Relaxed structures from a DFT study of these cases:
- an O vacancy with added 2 H near the interface of amorphous HfO2 on amorphous SiO2
- an O vacancy near the interface of amorphous HfO2 on amorphous SiO2

They can include metastable forms and reference structures, such as a clean host or a free molecule. Learned potentials proposed many of the starting structures, and made any amorphous part.

A periodic cell (H2Hf40O149Si35, charge +2), relaxed in r2SCAN:
226
Lattice="11 0 0 0 11 0 0 0 24.3671" pbc="T T T"
O 7.045 3.713 0.092
Hf 8.043 7.373 0.128
Si 7.994 2.39 0.195
Hf 3.296 10.77 0.234
O 0.8 8.705 0.516
O 1.208 3.282 0.568
O 7.027 1.273 0.946
Hf 4.344 7.614 0.902
O 9.318 2.82 1.08
Hf 10.624 4.639 1.141
O 6.259 8.027 1.233
O 1.599 0.281 1.278
Hf 10.804 10.346 1.287
O 9.053 8.738 1.384
O 8.734 5.845 1.462
Hf 7.269 10.104 1.475
O 3.974 0.894 1.877
O 3.389 9.271 1.897
O 9.053 0.162 1.973
Hf 2.23 2.123 2.07
O 0.669 5.906 2.284
O 4.199 3.385 2.513
O 3.466 6.712 2.482
Hf 5.669 1.964 2.684
O 5.827 10.801 2.923
O 0.213 1.541 2.969
O 7.391 3.031 2.974
O 0.224 9.154 2.967
Hf 9.264 1.907 3.088
O 9.835 4.158 3.227
Hf 7.918 4.985 3.155
Hf 1.666 7.671 3.197
O 7.564 9.173 3.298
O 1.619 3.547 3.418
Hf 9.359 8.318 3.389
Hf 3.717 10.473 3.504
O 5.991 5.512 3.61
Hf 4.003 5.082 3.66
O 2.568 1.04 3.943
Hf 0.408 5.033 4.314
O 8.352 6.689 4.296
O 8.187 0.624 4.356
O 10.941 7.145 4.4
O 2.749 8.78 4.497
O 5.393 1.7 4.635
O 2.213 6.014 4.611
Hf 6.677 10.144 4.83
Hf 1.12 2.021 4.969
O 9.992 2.349 5.187
O 4.683 10.199 5.227
O 3.886 3.9 5.34
O 9.295 9.127 5.299
O 7.645 4.444 5.444
O 6.173 8.216 5.436
O 4.52 6.305 5.569
Hf 6.577 6.261 5.606
O 0.282 0.199 5.655
O 1.263 3.899 5.839
O 10.188 5.333 6.008
Hf 9.199 0.389 6.071
Hf 4.153 8.375 6.114
Hf 9.839 7.341 6.179
Hf 4.456 2.201 6.313
Hf 9.092 3.659 6.545
O 2.428 1.645 6.623
Hf 2.753 5.166 6.574
O 7.305 10.685 6.693
O 8.075 6.806 7.059
O 8.386 1.873 7.18
O 0.423 8.075 7.188
Hf 0.831 10.124 7.187
O 3.18 7.02 7.447
O 2.764 9.684 7.378
O 4.883 0.569 7.533
O 5.902 2.897 7.601
O 9.822 10.335 7.765
O 5.093 8.744 7.903
O 3.404 3.718 7.969
O 1.217 5.563 8.043
O 0.026 3.062 8.078
O 5.799 5.775 8.135
Hf 6.771 0.998 8.207
Hf 1.844 2.261 8.486
O 8.845 4.306 8.468
O 0.901 0.461 8.686
Hf 1.725 7.448 8.759
Hf 7.75 6.019 8.912
Hf 4.019 10.351 8.93
Hf 5.108 4.015 9.233
Hf 10.83 4.656 9.273
Hf 4.924 7.385 9.355
O 3.33 1.285 9.522
O 9.66 6.458 9.598
O 6.104 10.45 9.567
O 8.431 1.11 9.665
O 3.217 8.506 9.7
O 0.466 8.971 9.662
Hf 10.098 10.852 9.722
O 3.792 5.81 9.94
O 6.966 7.587 9.869
O 5.969 2.201 10.072
O 6.897 4.612 10.21
O 1.399 3.597 10.32
O 1.108 6.346 10.499
Hf 7.987 2.903 10.593
O 9.074 9.297 10.716
O 9.835 3.725 10.941
Hf 10.486 7.785 10.866
O 4.006 3.658 11.03
Hf 7.039 9.396 10.963
O 10.853 0.948 11.134
O 5.155 8.342 11.332
O 3.928 10.602 11.297
Hf 4.218 1.679 11.376
Hf 2.583 5.082 11.41
Hf 0.291 2.646 11.923
H 8.948 6.61 12.195
Si 4.173 9.303 12.216
O 7.183 10.913 12.194
O 2.398 1.916 12.342
O 7.857 2.438 12.467
O 0.201 7.778 12.659
O 5.407 1.75 12.99
O 1.059 4.394 13.008
O 3.555 5.855 13.014
O 7.284 8.195 13.037
O 2.892 8.67 12.992
Si 6.947 1.233 13.087
Si 8.376 7.065 13.492
O 5.16 9.718 13.477
Si 1.897 1.45 13.844
O 0.367 1.929 13.801
H 5.111 3.907 13.841
O 2.051 10.877 14.001
O 7.691 5.8 14.22
Si 0.041 7.59 14.242
Si 6.161 8.691 14.188
O 9.692 4.176 14.269
Si 4.305 6.099 14.381
Si 2.31 9.355 14.367
Si 0.297 4.572 14.471
O 5.405 7.277 14.466
O 9.435 7.753 14.489
O 7.39 0.931 14.611
O 5.066 4.505 14.616
O 0.476 6.15 14.775
O 2.863 2.19 14.898
O 0.95 8.708 14.937
Si 8.453 4.71 15.181
O 7.049 9.396 15.333
O 3.397 9.228 15.553
O 7.251 3.734 15.747
O 0.748 3.868 15.846
O 3.506 6.195 15.773
Si 7.673 10.872 15.78
Si 5.679 3.791 16.106
O 9.233 10.937 16.224
O 4.968 2.377 16.339
Si 3.387 1.952 16.408
O 9.157 5.387 16.446
O 3.058 0.458 16.866
O 0.331 1.435 16.874
Si 3.375 9.894 17.031
O 6.885 0.293 17.115
Si 0.915 2.941 17.158
O 5.127 4.809 17.212
Si 4.221 6.183 17.247
O 2.526 2.895 17.399
Si 10.018 0.663 17.46
O 5.311 7.342 17.471
O 4.808 9.847 17.678
Si 8.948 5.712 18.014
O 2.395 9.03 17.968
O 9.167 1.826 18.239
O 7.609 6.535 18.166
Si 6.189 10.373 18.228
O 3.096 6.432 18.368
O 0.179 3.481 18.499
O 10.199 6.573 18.519
Si 6.46 7.518 18.615
O 7.03 9.03 18.569
O 10.354 10.561 18.595
O 8.725 4.341 18.822
Si 9.708 3.101 19.1
Si 2.612 7.849 19.066
O 5.956 0.251 19.538
O 1.226 7.587 19.772
Si 10.678 7.234 19.908
O 5.932 7.096 20.085
Si 9.888 10.206 20.113
O 3.681 8.36 20.18
O 9.876 8.599 20.253
O 8.411 10.768 20.446
Si 7.013 0.524 20.715
O 9.693 2.85 20.708
O 7.212 2.112 20.798
O 10.467 6.156 21.102
Si 4.747 7.55 21.103
O 10.928 10.912 21.138
Si 8.363 2.86 21.649
O 3.949 6.284 21.709
O 7.827 4.334 22.019
O 6.327 0.007 22.072
O 5.421 8.513 22.238
Si 0.439 0.344 22.601
O 0.999 1.882 22.59
O 1.05 7.507 22.585
O 5.212 4.227 22.675
Si 10.676 6.584 22.656
O 2.602 4.124 22.784
Si 3.888 5.147 22.882
O 1.74 10.294 22.939
Si 6.128 9.745 23.025
O 8.533 2.047 23.058
O 9.441 7.462 23.149
Si 6.697 4.641 23.153
Si 1.974 2.814 23.51
Si 1.61 8.679 23.51
O 6.775 6.18 23.552
O 10.8 5.343 23.696
O 10.434 0.026 23.796
O 3.199 8.626 23.844
O 7.507 9.358 23.79
O 3.094 1.802 24.116
O 3.945 5.933 24.288
O 5.256 10.253 24.318

A periodic cell (H2Hf40O149Si35), relaxed in r2SCAN:
226
Lattice="11 0 0 0 11 0 0 0 24.3671" pbc="T T T"
O 7.052 3.691 0.073
Si 7.999 2.366 0.196
Hf 8.084 7.354 0.191
Hf 3.354 10.788 0.206
O 1.259 3.267 0.549
O 0.842 8.759 0.595
O 7.027 1.256 0.93
Hf 4.36 7.631 0.905
O 9.33 2.795 1.062
O 1.68 0.302 1.243
Hf 10.637 4.605 1.167
O 6.283 8.004 1.235
O 8.759 5.777 1.435
Hf 10.859 10.436 1.415
O 9.06 8.702 1.456
Hf 7.295 10.085 1.502
O 4.021 0.917 1.841
O 3.481 9.309 1.858
O 9.031 0.157 1.987
Hf 2.274 2.134 2.063
O 0.669 5.896 2.284
O 4.173 3.389 2.496
O 3.46 6.73 2.458
Hf 5.675 1.971 2.692
O 0.188 1.402 2.881
O 5.851 10.816 2.927
O 7.405 3.013 2.952
O 0.235 9.179 3.03
Hf 9.262 1.898 3.108
O 9.847 4.133 3.22
Hf 7.927 4.972 3.165
Hf 1.64 7.66 3.222
O 7.564 9.177 3.328
O 1.531 3.493 3.38
Hf 9.37 8.325 3.504
Hf 3.75 10.479 3.488
Hf 4.034 5.108 3.649
O 6 5.497 3.56
O 2.576 1.04 3.9
O 8.327 6.679 4.248
Hf 0.405 5.036 4.333
O 8.199 0.623 4.367
O 10.957 7.135 4.431
O 2.8 8.784 4.439
O 5.394 1.722 4.628
O 2.229 6.005 4.585
Hf 6.686 10.15 4.855
Hf 1.142 2.011 4.959
O 10.028 2.346 5.149
O 4.696 10.226 5.218
O 3.898 3.894 5.286
O 7.685 4.445 5.408
O 6.161 8.22 5.409
O 9.276 9.117 5.376
O 4.545 6.3 5.539
O 0.297 0.195 5.62
Hf 6.617 6.269 5.618
O 1.297 3.897 5.806
O 10.201 5.345 6.013
Hf 9.227 0.354 6.08
Hf 4.163 8.395 6.102
Hf 4.471 2.229 6.335
Hf 9.913 7.328 6.38
O 2.425 1.651 6.593
Hf 9.135 3.649 6.553
Hf 2.806 5.18 6.556
O 7.319 10.685 6.709
O 8.024 6.861 7.034
O 0.661 8.184 6.977
O 8.43 1.865 7.175
Hf 0.908 10.202 7.19
O 2.843 9.792 7.301
O 3.228 7.035 7.442
O 4.91 0.601 7.522
O 5.962 2.913 7.577
O 9.867 10.313 7.734
O 3.477 3.691 7.899
O 5.112 8.787 7.869
O 10.999 3.144 8.02
O 1.365 5.474 8.023
O 5.819 5.774 8.119
Hf 6.791 1.02 8.205
O 8.859 4.396 8.401
Hf 1.816 2.359 8.45
O 0.868 0.577 8.677
Hf 1.632 7.439 8.674
Hf 7.816 6.085 8.932
Hf 4.012 10.365 8.905
Hf 5.145 4.031 9.228
Hf 10.79 4.798 9.234
Hf 4.874 7.378 9.276
O 3.305 1.302 9.472
O 3.172 8.512 9.624
O 0.471 9.053 9.576
O 6.09 10.486 9.579
O 8.428 1.093 9.662
Hf 10.127 10.807 9.708
O 6.889 7.632 9.803
O 3.822 5.784 9.948
O 5.959 2.188 10.041
O 6.907 4.588 10.169
O 1.422 3.603 10.271
O 9.277 6.113 10.382
O 1.1 6.318 10.468
Hf 7.979 2.884 10.592
O 9.02 9.233 10.571
Hf 10.411 7.69 10.664
O 9.858 3.57 10.832
Hf 7.014 9.381 10.911
O 4.014 3.647 11.022
O 10.846 0.814 11.206
O 3.869 10.59 11.236
Hf 4.205 1.67 11.324
O 5.11 8.331 11.299
Hf 2.591 5.067 11.39
Hf 0.314 2.58 11.805
Si 4.119 9.298 12.156
O 2.38 1.873 12.312
O 7.308 10.797 12.259
H 8.774 6.25 12.398
O 7.811 2.398 12.456
O 10.922 7.734 12.56
O 5.393 1.528 12.9
O 0.979 4.347 12.935
O 2.819 8.692 12.933
Si 6.953 1.15 13.057
O 3.465 5.821 13.079
O 7.223 8.105 13.071
O 5.103 9.722 13.426
Si 8.298 6.987 13.549
Si 1.833 1.449 13.803
O 0.318 1.97 13.753
O 1.937 10.878 14.015
Si 10.945 7.525 14.142
Si 6.09 8.703 14.162
O 9.598 4.198 14.294
Si 2.216 9.345 14.307
Si 0.25 4.523 14.397
H 6.556 5.422 14.433
Si 4.258 6.062 14.43
O 7.545 5.78 14.507
O 5.288 7.333 14.478
O 7.379 0.954 14.617
O 9.358 7.607 14.581
O 5.302 4.761 14.702
O 0.456 6.106 14.672
O 0.851 8.661 14.813
O 2.784 2.191 14.866
O 6.984 9.419 15.305
Si 8.472 4.61 15.365
O 3.273 9.219 15.526
O 0.677 3.85 15.806
O 3.435 6.171 15.823
Si 7.627 10.879 15.769
O 7.245 3.707 15.929
Si 5.618 3.87 16.09
O 4.91 2.436 16.247
O 9.184 10.907 16.253
Si 3.353 1.976 16.353
O 9.247 5.317 16.554
O 3.069 0.478 16.846
O 0.283 1.423 16.858
Si 3.336 9.903 16.987
O 6.844 0.3 17.113
Si 0.87 2.934 17.118
O 5.034 4.754 17.321
Si 4.17 6.149 17.283
O 2.478 2.897 17.362
Si 9.976 0.66 17.465
O 5.297 7.289 17.469
O 4.793 9.81 17.588
O 2.383 9.074 17.989
Si 8.976 5.717 18.098
O 7.633 6.549 18.143
O 9.124 1.843 18.218
Si 6.142 10.356 18.2
O 3.063 6.468 18.411
O 0.144 3.472 18.473
O 6.991 9.018 18.546
O 10.222 6.59 18.586
Si 6.447 7.496 18.596
O 10.348 10.596 18.629
O 8.724 4.364 18.923
Si 9.688 3.088 19.109
Si 2.617 7.899 19.091
O 5.9 0.217 19.525
O 1.236 7.672 19.829
Si 10.7 7.269 19.969
O 5.943 7.074 20.074
Si 9.866 10.224 20.142
O 3.722 8.393 20.178
O 9.861 8.617 20.282
O 8.37 10.761 20.407
Si 6.97 0.505 20.695
O 9.68 2.785 20.706
O 7.181 2.092 20.786
O 10.509 6.176 21.145
Si 4.769 7.549 21.101
O 10.864 10.925 21.202
Si 8.345 2.821 21.646
O 3.948 6.288 21.683
O 7.835 4.306 22.003
O 6.322 10.973 22.059
O 5.465 8.485 22.238
O 0.998 1.883 22.589
Si 0.426 0.348 22.658
O 5.232 4.249 22.655
Si 10.702 6.578 22.713
O 1.065 7.51 22.661
O 2.62 4.128 22.755
Si 3.9 5.157 22.868
O 1.727 10.293 22.941
O 8.518 2.009 23.047
Si 6.177 9.715 23.035
Si 6.72 4.642 23.151
O 9.467 7.457 23.189
Si 2.008 2.807 23.486
O 6.824 6.175 23.55
Si 1.614 8.703 23.57
O 10.825 5.312 23.711
O 3.217 8.644 23.832
O 7.555 9.341 23.793
O 10.458 0.052 23.883
O 3.158 1.794 24.019
O 3.957 5.949 24.265
O 5.304 10.224 24.316

A periodic cell (H2Hf40O149Si35, charge +1, net moment 1 μB), relaxed in r2SCAN:
226
Lattice="11 0 0 0 11 0 0 0 24.3671" pbc="T T T"
O 7.044 3.719 0.079
Hf 8.033 7.375 0.119
Si 7.982 2.388 0.179
Hf 3.301 10.775 0.223
O 0.795 8.72 0.527
O 1.195 3.275 0.564
O 7.01 1.279 0.93
Hf 4.33 7.611 0.9
O 9.308 2.816 1.058
Hf 10.601 4.638 1.128
O 6.245 8.027 1.209
O 1.608 0.281 1.263
Hf 10.803 10.374 1.31
O 9.041 8.737 1.372
O 8.72 5.851 1.458
Hf 7.258 10.112 1.462
O 3.966 0.905 1.868
O 3.412 9.284 1.875
O 9.028 0.167 1.952
Hf 2.216 2.118 2.072
O 0.655 5.894 2.27
O 4.173 3.392 2.519
O 3.448 6.718 2.481
Hf 5.652 1.972 2.688
O 0.19 1.485 2.939
O 5.819 10.811 2.914
O 7.377 3.034 2.96
O 0.203 9.155 2.967
Hf 9.25 1.906 3.081
O 9.818 4.153 3.209
Hf 7.901 4.988 3.164
Hf 1.637 7.663 3.195
O 7.548 9.175 3.278
O 1.569 3.518 3.416
Hf 9.336 8.311 3.376
Hf 3.707 10.473 3.497
O 5.975 5.514 3.612
Hf 3.992 5.091 3.673
O 2.553 1.037 3.936
O 8.187 0.621 4.336
Hf 0.39 5.021 4.31
O 8.339 6.692 4.291
O 10.922 7.14 4.386
O 2.733 8.784 4.464
O 5.379 1.709 4.633
O 2.191 6.007 4.603
Hf 6.661 10.139 4.821
Hf 1.111 2.005 4.984
O 10 2.349 5.159
O 4.669 10.198 5.216
O 3.851 3.894 5.335
O 9.276 9.129 5.28
O 7.647 4.451 5.425
O 6.146 8.205 5.394
O 4.497 6.295 5.569
Hf 6.554 6.266 5.623
O 0.29 0.183 5.688
O 1.241 3.893 5.834
O 10.178 5.343 6.002
Hf 9.204 0.361 6.054
Hf 4.114 8.374 6.112
Hf 9.826 7.351 6.176
Hf 4.447 2.201 6.326
Hf 9.092 3.66 6.532
O 2.41 1.639 6.635
Hf 2.73 5.151 6.586
O 7.298 10.693 6.658
O 8.4 1.872 7.131
O 8.055 6.834 7.052
O 0.406 8.079 7.186
Hf 0.843 10.127 7.247
O 3.135 7.013 7.432
O 2.77 9.681 7.365
O 4.887 0.6 7.525
O 5.894 2.946 7.586
O 9.788 10.327 7.768
O 5.112 8.709 7.851
O 3.388 3.702 7.982
O 1.199 5.54 8.044
O 0.032 3.053 8.084
O 5.782 5.771 8.119
Hf 6.779 1.042 8.167
O 8.829 4.318 8.446
Hf 1.851 2.214 8.512
O 0.83 0.474 8.729
Hf 1.691 7.431 8.772
Hf 7.715 6.025 8.902
Hf 4.162 10.253 8.959
Hf 5.092 4.021 9.244
Hf 10.801 4.647 9.263
Hf 4.893 7.399 9.381
O 6.279 10.539 9.481
O 3.3 1.202 9.563
O 8.458 1.217 9.63
O 9.645 6.465 9.556
O 3.163 8.485 9.68
O 0.426 8.959 9.652
Hf 10.007 10.871 9.724
O 6.923 7.533 9.947
O 3.756 5.792 9.98
O 5.946 2.223 10.066
O 6.876 4.631 10.212
O 1.387 3.568 10.326
O 1.065 6.3 10.503
Hf 7.943 2.92 10.625
O 8.978 9.285 10.657
Hf 10.409 7.808 10.846
O 9.823 3.727 10.949
Hf 6.904 9.359 10.938
O 3.961 3.627 11.043
O 10.794 0.903 11.198
O 4.182 10.5 11.266
Hf 4.192 1.646 11.391
Hf 2.519 5.016 11.38
O 4.965 8.029 11.586
Hf 0.257 2.613 11.909
H 8.935 6.598 12.138
O 7.256 10.834 12.21
Si 4.176 9.261 12.302
O 2.359 1.796 12.366
H 4.266 6.781 12.42
O 7.828 2.394 12.471
O 0.173 7.8 12.631
O 5.396 1.563 12.946
O 1.157 4.386 12.996
O 3.767 6.092 12.972
O 7.283 8.167 13.03
O 2.789 8.833 13.009
Si 6.953 1.153 13.08
Si 8.364 7.021 13.448
O 5.181 9.685 13.54
O 0.347 2.086 13.841
Si 1.835 1.468 13.897
O 7.7 5.739 14.145
O 1.734 10.906 14.139
Si 0.021 7.542 14.208
Si 6.235 8.695 14.229
O 9.708 4.152 14.259
Si 2.181 9.411 14.413
Si 0.318 4.512 14.455
Si 4.468 6.061 14.503
O 9.419 7.685 14.462
O 7.409 0.928 14.619
O 5.096 4.581 14.638
O 5.5 7.306 14.608
O 0.489 6.102 14.698
O 2.852 2.144 14.929
O 0.898 8.631 14.978
Si 8.45 4.691 15.16
O 7.164 9.407 15.333
O 3.322 9.334 15.535
O 7.262 3.754 15.775
O 3.501 6.269 15.784
Si 7.772 10.885 15.774
O 0.766 3.894 15.873
Si 5.648 3.859 16.009
O 9.349 10.984 16.163
O 5.001 2.404 16.306
Si 3.44 1.985 16.43
O 9.164 5.42 16.403
O 0.414 1.456 16.902
O 3.119 0.517 16.989
Si 3.43 9.945 17.021
O 7.07 0.258 17.172
Si 0.972 2.973 17.183
O 5.095 4.791 17.237
Si 4.188 6.15 17.275
Si 10.082 0.688 17.442
O 2.581 2.959 17.404
O 4.944 9.853 17.449
O 5.255 7.321 17.581
Si 8.96 5.729 17.973
O 2.504 9.069 17.999
O 9.224 1.85 18.212
O 7.605 6.524 18.155
Si 6.244 10.344 18.194
O 3.034 6.411 18.377
O 0.231 3.496 18.53
O 10.203 6.604 18.491
O 7.009 8.989 18.64
O 10.372 10.572 18.581
Si 6.451 7.472 18.664
O 8.771 4.362 18.796
Si 9.742 3.12 19.088
Si 2.633 7.853 19.065
O 5.922 0.227 19.491
O 1.219 7.67 19.755
Si 10.681 7.264 19.882
O 5.97 7.034 20.15
Si 9.876 10.22 20.091
O 3.72 8.328 20.18
O 9.854 8.613 20.237
O 8.396 10.789 20.392
Si 6.981 0.516 20.666
O 9.671 2.849 20.694
O 7.179 2.104 20.771
O 10.485 6.178 21.075
Si 4.763 7.516 21.124
O 10.897 10.917 21.142
Si 8.334 2.849 21.621
O 3.93 6.271 21.724
O 7.799 4.324 21.992
O 6.313 10.979 22.024
O 5.415 8.49 22.262
Si 0.421 0.342 22.602
O 0.98 1.881 22.585
Si 10.667 6.587 22.638
O 1.039 7.512 22.594
O 5.195 4.216 22.682
O 2.582 4.12 22.782
Si 3.872 5.134 22.893
O 1.725 10.294 22.93
O 8.504 2.041 23.035
Si 6.127 9.742 23.011
Si 6.685 4.639 23.14
O 9.423 7.455 23.128
Si 1.959 2.807 23.506
O 6.768 6.178 23.535
Si 1.597 8.686 23.517
O 10.783 5.341 23.677
O 10.426 0.029 23.806
O 3.19 8.627 23.838
O 7.506 9.365 23.776
O 3.09 1.8 24.092
O 3.929 5.919 24.298
O 5.261 10.275 24.295

A periodic cell (H2Hf40O149Si35, charge +1, net moment 1 μB), relaxed in r2SCAN:
226
Lattice="11 0 0 0 11 0 0 0 24.3671" pbc="T T T"
O 7.033 3.656 0.114
Hf 8.053 7.349 0.145
Si 8.012 2.341 0.184
Hf 3.279 10.714 0.239
O 0.788 8.629 0.484
O 1.216 3.267 0.608
O 7.049 1.201 0.902
Hf 4.346 7.582 0.928
O 9.336 2.784 1.064
Hf 10.598 4.629 1.119
O 1.57 0.223 1.296
O 8.744 5.722 1.329
O 6.264 8.014 1.286
Hf 10.794 10.231 1.268
O 9.06 8.664 1.453
Hf 7.308 10.061 1.506
O 3.956 0.836 1.873
O 3.406 9.237 1.891
O 9.099 0.139 1.981
Hf 2.225 2.074 2.083
O 0.616 5.88 2.34
O 4.141 3.307 2.452
O 3.418 6.68 2.49
Hf 5.661 1.913 2.62
O 7.404 2.919 2.915
O 5.85 10.787 2.897
O 0.266 1.595 2.988
Hf 7.851 4.894 3.007
O 0.248 9.092 2.994
Hf 9.301 1.881 3.098
O 9.811 4.135 3.207
Hf 1.673 7.626 3.293
O 5.911 5.42 3.443
O 7.646 9.238 3.368
O 1.699 3.566 3.548
Hf 9.396 8.29 3.542
Hf 3.724 10.435 3.505
Hf 3.931 4.988 3.606
O 2.571 0.999 3.936
O 8.259 6.637 4.032
Hf 0.333 5.044 4.327
O 8.271 0.608 4.398
O 10.95 7.11 4.534
O 2.79 8.769 4.509
O 5.434 1.704 4.584
O 2.211 5.974 4.654
Hf 6.693 10.211 4.842
Hf 1.131 1.956 4.992
O 10.037 2.372 5.174
O 4.703 10.252 5.216
O 3.925 3.917 5.329
O 7.601 4.418 5.263
Hf 6.628 6.326 5.386
O 6.179 8.278 5.356
O 9.334 8.992 5.466
O 0.328 0.147 5.625
O 4.579 6.332 5.588
O 1.315 3.892 5.856
O 10.161 5.282 6.032
Hf 9.273 0.312 6.125
Hf 4.213 8.431 6.16
Hf 4.523 2.206 6.286
Hf 8.97 3.641 6.459
Hf 9.941 7.283 6.53
O 2.498 1.66 6.586
Hf 2.907 5.268 6.613
O 7.377 10.635 6.715
O 7.923 6.702 6.936
O 8.479 1.822 7.187
O 0.707 8.124 7.167
O 2.95 9.855 7.235
Hf 1.002 10.124 7.17
O 4.986 0.612 7.497
O 6.042 2.892 7.529
O 3.275 7.079 7.534
O 0.146 3.105 7.795
O 9.957 10.289 7.778
O 3.506 3.729 7.923
O 5.173 8.773 7.923
O 1.335 5.537 7.958
Hf 6.86 0.961 8.221
O 8.866 4.313 8.367
O 5.693 5.749 8.378
Hf 1.922 2.274 8.485
O 9.89 6.742 8.611
O 1.023 0.447 8.704
Hf 7.789 6.048 8.925
Hf 1.742 7.372 8.934
Hf 4.086 10.423 8.92
Hf 10.811 4.677 9.079
Hf 5.241 3.893 9.176
Hf 4.856 7.414 9.347
O 3.456 1.386 9.473
O 3.155 8.708 9.594
O 6.131 10.471 9.573
O 8.505 1.022 9.657
O 0.404 8.836 9.747
O 6.93 7.599 9.846
Hf 10.185 10.702 9.759
O 6.04 2.143 10.044
O 3.319 6.197 10.042
O 6.999 4.51 10.145
O 1.405 3.522 10.186
O 0.762 6.124 10.437
Hf 8.038 2.811 10.604
H 8.955 6.045 10.554
O 9.886 3.621 10.739
O 9.003 9.215 10.654
Hf 10.232 7.557 10.756
O 4.043 3.783 10.907
Hf 7.01 9.387 10.992
O 10.905 0.854 11.134
O 5.084 8.397 11.276
O 3.922 10.701 11.261
Hf 4.219 1.77 11.395
Hf 2.508 5.064 11.447
Hf 0.295 2.611 11.817
Si 4.132 9.382 12.168
O 7.298 10.891 12.204
O 2.4 2.025 12.322
H 8.843 6.59 12.314
O 7.927 2.406 12.482
O 0.083 7.751 12.498
O 5.454 1.666 12.899
O 0.907 4.394 12.919
O 2.85 8.738 12.915
O 3.39 5.866 13.032
O 7.192 8.228 13.044
Si 6.996 1.206 13.083
O 5.125 9.789 13.421
Si 8.3 7.142 13.569
O 0.316 1.937 13.715
Si 1.854 1.506 13.812
O 2.049 10.935 13.92
Si 10.982 7.637 14.097
O 9.55 4.235 14.231
Si 6.042 8.708 14.181
Si 2.281 9.409 14.298
Si 0.159 4.606 14.391
Si 4.238 6.033 14.39
O 7.616 5.956 14.402
O 5.235 7.34 14.397
O 9.41 7.904 14.447
O 7.364 0.928 14.626
O 5.031 4.628 14.624
O 0.365 6.187 14.655
O 0.909 8.742 14.786
O 2.773 2.244 14.886
Si 8.354 4.749 15.224
O 6.934 9.405 15.341
O 3.324 9.303 15.526
O 7.169 3.784 15.784
O 0.642 3.895 15.757
O 3.39 6.272 15.767
Si 7.603 10.86 15.792
Si 5.549 3.911 15.994
O 9.164 10.904 16.25
O 4.89 2.456 16.306
Si 3.331 2.025 16.388
O 9.165 5.335 16.482
O 0.234 1.473 16.824
O 3 0.524 16.859
Si 3.31 9.956 17.009
O 6.832 0.303 17.13
Si 0.82 2.989 17.082
O 5.018 4.831 17.238
Si 4.127 6.199 17.218
Si 9.952 0.684 17.447
O 2.421 2.952 17.358
O 5.217 7.376 17.456
O 4.736 9.897 17.676
Si 8.886 5.722 18.017
O 2.349 9.082 17.965
O 7.547 6.561 18.098
O 9.093 1.843 18.23
Si 6.122 10.388 18.235
O 0.081 3.529 18.428
O 3.021 6.469 18.369
O 10.125 6.604 18.526
Si 6.382 7.516 18.574
O 6.947 9.035 18.579
O 10.338 10.608 18.599
O 8.647 4.38 18.876
Si 9.637 3.128 19.071
Si 2.563 7.887 19.051
O 5.915 0.255 19.561
O 1.166 7.653 19.758
Si 10.629 7.264 19.899
O 5.88 7.07 20.053
Si 9.867 10.232 20.107
O 3.631 8.357 20.197
O 9.823 8.626 20.261
O 8.398 10.809 20.439
Si 6.986 0.532 20.721
O 9.662 2.85 20.683
O 7.168 2.122 20.829
O 10.438 6.168 21.085
Si 4.717 7.534 21.086
O 10.919 10.909 21.145
Si 8.352 2.858 21.643
O 3.938 6.268 21.73
O 7.828 4.329 22.059
O 6.342 10.985 22.088
O 5.426 8.488 22.219
O 1.059 7.476 22.548
Si 0.428 0.313 22.613
O 0.979 1.856 22.633
Si 10.685 6.557 22.639
O 5.208 4.207 22.698
O 2.603 4.09 22.806
Si 3.882 5.127 22.896
O 1.735 10.259 22.943
O 8.553 2.033 23.044
Si 6.126 9.714 23.025
Si 6.69 4.616 23.188
O 9.455 7.424 23.175
Si 1.967 2.789 23.541
Si 1.617 8.632 23.489
O 6.752 6.151 23.61
O 10.849 5.31 23.667
O 3.198 8.578 23.847
O 7.5 9.321 23.809
O 10.421 10.963 23.798
O 3.072 1.765 24.149
O 3.934 5.901 24.311
O 5.229 10.214 24.299
